Relaxed surfaces of Mg4Ta2O9 (P-3c1)

Miller indices refer to the conventional cell with roughly a = 5.2 Å, c = 14.0 Å. A slab's termination, or an adsorbate's site, needn't be the most stable one. Unless it was free, the lattice is the bulk crystal's, which may come from another functional.

A (01-12) slab (24 Mg, 54 O and 12 Ta atoms), relaxed in r2SCAN:
90
Lattice="5.1491 0 0 0 16.6129 0 0 0 27.5284" pbc="T T F"
O 3.039 7.01 7.292
O 4.685 15.316 7.292
O 1.594 4.815 8.865
Ta 2.373 6.723 8.866
O 0.98 13.121 8.865
Ta 0.202 15.029 8.866
O 0.737 7.662 8.958
O 1.837 15.968 8.958
Mg 2.911 0.914 9.343
Mg 5.011 4.038 9.261
Mg 4.813 9.22 9.343
Mg 2.712 12.344 9.261
O 3.489 2.779 9.691
O 4.234 11.086 9.691
O 3.877 5.48 9.874
O 3.847 13.787 9.874
O 3.31 8.158 9.965
O 4.414 16.465 9.965
Ta 2.45 4.225 10.672
Mg 5.01 6.908 10.736
Ta 0.124 12.531 10.672
Mg 2.714 15.214 10.736
O 0.81 3.189 10.932
O 1.765 11.495 10.932
Mg 0.167 1.251 10.976
Mg 2.407 9.557 10.976
O 1.597 5.935 11.183
O 0.978 14.241 11.183
O 2.033 0.646 11.259
O 0.542 8.952 11.259
O 3.289 4.188 12.414
O 4.434 12.495 12.414
O 4.393 1.497 12.708
O 4.29 7.067 12.662
O 3.331 9.803 12.708
O 3.433 15.373 12.662
Mg 5.133 3.412 12.947
Mg 2.474 6.205 12.92
Mg 2.591 11.719 12.947
Mg 0.101 14.511 12.92
Ta 2.677 0.735 13.036
Ta 5.047 9.041 13.036
O 1.664 2.187 13.703
O 0.91 10.493 13.703
O 0.91 4.995 13.826
O 1.387 7.744 13.764
O 1.664 13.301 13.826
O 1.187 16.051 13.764
Ta 5.047 6.447 14.493
Ta 2.677 14.753 14.493
Mg 0.101 0.977 14.608
Mg 2.591 3.769 14.582
Mg 2.474 9.284 14.608
Mg 5.133 12.076 14.582
O 3.331 5.685 14.82
O 4.393 13.991 14.82
O 3.433 0.115 14.866
O 4.29 8.421 14.866
O 4.434 2.993 15.114
O 3.289 11.3 15.114
O 0.978 1.247 16.346
O 0.542 6.536 16.27
O 1.597 9.553 16.346
O 2.033 14.842 16.27
O 1.765 3.993 16.596
Mg 2.407 5.931 16.553
O 0.81 12.299 16.596
Mg 0.167 14.237 16.553
Mg 2.714 0.274 16.792
Mg 5.01 8.58 16.792
Ta 0.124 2.957 16.857
Ta 2.45 11.263 16.857
O 3.31 7.33 17.564
O 4.414 15.636 17.564
O 3.847 1.701 17.655
O 3.877 10.008 17.655
O 4.234 4.403 17.837
O 3.489 12.709 17.837
Mg 4.813 6.268 18.185
Mg 2.911 14.574 18.185
Mg 2.712 3.144 18.267
Mg 5.011 11.45 18.267
O 0.737 7.826 18.57
O 1.837 16.133 18.57
Ta 0.202 0.459 18.663
O 0.98 2.367 18.663
Ta 2.373 8.765 18.663
O 1.594 10.673 18.663
O 4.685 0.172 20.236
O 3.039 8.478 20.236

A (01-12) slab (40 Mg, 90 O and 20 Ta atoms), relaxed in r2SCAN with the first 58 atoms held:
150
Lattice="5.1491 0 0 0 16.6129 0 0 0 35.0527" pbc="T T F"
O 0.969 5.025 13.81
O 1.606 13.331 13.81
Mg 2.575 3.799 14.513
Mg 0 12.105 14.513
Mg 0 0.941 14.569
Ta 0 6.475 14.572
Mg 2.575 9.248 14.569
Ta 2.575 14.782 14.572
O 3.318 0.129 14.851
O 3.434 5.719 14.901
O 4.405 8.436 14.851
O 4.29 14.026 14.901
O 4.403 2.956 14.974
O 3.321 11.262 14.974
O 0.747 6.62 16.316
O 1.828 14.926 16.316
O 0.744 1.14 16.439
O 1.715 3.856 16.39
O 1.831 9.446 16.439
O 0.859 12.163 16.39
Mg 2.575 0.328 16.721
Ta 0 3.1 16.719
Mg 0 8.634 16.721
Ta 2.575 11.407 16.719
Mg 2.575 5.777 16.778
Mg 0 14.083 16.778
O 3.662 1.831 17.526
O 4.18 4.551 17.481
O 4.062 10.138 17.526
O 3.543 12.857 17.481
O 3.543 7.419 17.572
O 4.18 15.725 17.572
Ta 0 0.563 18.334
Mg 2.575 3.335 18.331
Mg 0 6.193 18.275
Ta 2.575 8.869 18.334
Mg 0 11.642 18.331
Mg 2.575 14.499 18.275
O 0.744 2.523 18.613
O 1.831 10.83 18.613
O 1.828 5.35 18.737
O 0.859 8.113 18.663
O 0.747 13.656 18.737
O 1.715 16.419 18.663
O 4.403 0.707 20.078
O 3.321 9.014 20.078
O 3.318 3.534 20.202
O 4.29 6.25 20.152
O 4.405 11.84 20.202
O 3.434 14.557 20.152
Mg 0 2.722 20.484
Ta 2.575 5.494 20.481
Mg 0 8.17 20.54
Mg 2.575 11.028 20.484
Ta 0 13.801 20.481
Mg 2.575 16.477 20.54
O 1.606 6.944 21.243
O 0.969 15.251 21.243
O 3.09 6.973 7.292
O 4.634 15.279 7.292
O 1.646 4.783 8.876
Ta 2.426 6.703 8.87
O 0.784 7.63 8.943
O 0.928 13.089 8.876
Ta 0.149 15.009 8.87
O 1.79 15.937 8.943
Mg 2.853 0.892 9.34
Mg 5.052 4.02 9.267
Mg 4.87 9.198 9.34
Mg 2.672 12.327 9.267
O 3.549 2.73 9.739
O 4.175 11.036 9.739
O 3.927 5.453 9.882
O 3.797 13.76 9.882
O 3.371 8.133 9.957
O 4.353 16.439 9.957
Ta 2.484 4.221 10.691
Mg 5.066 6.884 10.738
Ta 0.091 12.527 10.691
Mg 2.657 15.19 10.738
Mg 0.061 1.302 10.923
Mg 2.513 9.608 10.923
O 0.837 3.205 10.951
O 1.738 11.511 10.951
O 1.935 0.65 11.215
O 1.668 5.94 11.181
O 0.639 8.956 11.215
O 0.906 14.246 11.181
O 3.311 4.199 12.442
O 4.413 12.506 12.442
O 4.311 1.48 12.671
O 4.385 7.065 12.679
O 3.412 9.786 12.671
O 3.339 15.372 12.679
Mg 2.557 6.225 12.934
Mg 0.017 14.531 12.934
Ta 2.592 0.715 12.982
Mg 5.14 3.409 12.962
Ta 5.132 9.022 12.982
Mg 2.584 11.716 12.962
O 1.606 2.17 13.704
O 0.968 10.476 13.704
O 1.479 7.755 13.751
O 1.095 16.061 13.751
O 1.606 1.493 21.349
O 1.095 4.215 21.302
O 0.968 9.8 21.349
O 1.479 12.521 21.302
Mg 5.14 0.254 22.09
Ta 2.592 2.948 22.07
Mg 0.017 5.745 22.119
Mg 2.584 8.56 22.09
Ta 5.132 11.254 22.07
Mg 2.557 14.051 22.119
O 4.311 2.183 22.382
O 3.339 4.904 22.374
O 3.412 10.49 22.382
O 4.385 13.211 22.374
O 4.413 7.77 22.611
O 3.311 16.077 22.611
O 1.935 3.013 23.838
O 0.639 11.319 23.838
O 0.906 6.029 23.871
O 1.668 14.336 23.871
O 0.837 0.458 24.102
Mg 0.061 2.361 24.13
O 1.738 8.765 24.102
Mg 2.513 10.668 24.13
Mg 2.657 5.086 24.315
Mg 5.066 13.392 24.315
Ta 0.091 7.749 24.361
Ta 2.484 16.055 24.361
O 4.353 3.837 25.096
O 3.371 12.143 25.096
O 3.797 6.516 25.171
O 3.927 14.823 25.171
O 3.549 0.933 25.314
O 4.175 9.24 25.314
Mg 2.853 2.771 25.712
Mg 4.87 11.078 25.712
Mg 2.672 7.949 25.785
Mg 5.052 16.256 25.785
O 1.79 4.339 26.11
O 0.784 12.646 26.11
Ta 0.149 5.266 26.183
O 0.928 7.186 26.177
Ta 2.426 13.573 26.183
O 1.646 15.493 26.177
O 4.634 4.997 27.761
O 3.09 13.303 27.761
